Relaxed crystal structures

Ga (Cmcm), relaxed in r2SCAN:
{"group": "Cmcm", "cell": {"a": 10.499, "b": 13.562, "c": 5.127}, "sites": [["Ga", "4c", 0, -0.0132, 0.25], ["Ga", "4c", 0, 0.7849, 0.25], ["Ga", "8f", 0, 0.3938, 0.0006], ["Ga", "8g", 0.126, 0.2095, 0.25], ["Ga", "8g", 0.2261, 0.5523, 0.25], ["Ga", "8g", 0.2276, 0.8623, 0.25]]}

LiNbIrGa (F-43m), relaxed in r2SCAN:
{"group": "F-43m", "cell": {"a": 6.126}, "sites": [["Nb", "4a", 0, 0, 0], ["Ga", "4b", 0.5, 0.5, 0.5], ["Ir", "4c", 0.25, 0.25, 0.25], ["Li", "4d", 0.75, 0.75, 0.75]]}

LiTaIrGa (F-43m), relaxed in r2SCAN:
{"group": "F-43m", "cell": {"a": 6.117}, "sites": [["Ta", "4a", 0, 0, 0], ["Ga", "4b", 0.5, 0.5, 0.5], ["Ir", "4c", 0.25, 0.25, 0.25], ["Li", "4d", 0.75, 0.75, 0.75]]}

MgZrIrGa (F-43m), relaxed in r2SCAN:
{"group": "F-43m", "cell": {"a": 6.402}, "sites": [["Zr", "4a", 0, 0, 0], ["Ga", "4b", 0.5, 0.5, 0.5], ["Ir", "4c", 0.25, 0.25, 0.25], ["Mg", "4d", 0.75, 0.75, 0.75]]}

MgTiIrGa (F-43m), relaxed in r2SCAN:
{"group": "F-43m", "cell": {"a": 6.202}, "sites": [["Ti", "4a", 0, 0, 0], ["Ga", "4b", 0.5, 0.5, 0.5], ["Ir", "4c", 0.25, 0.25, 0.25], ["Mg", "4d", 0.75, 0.75, 0.75]]}
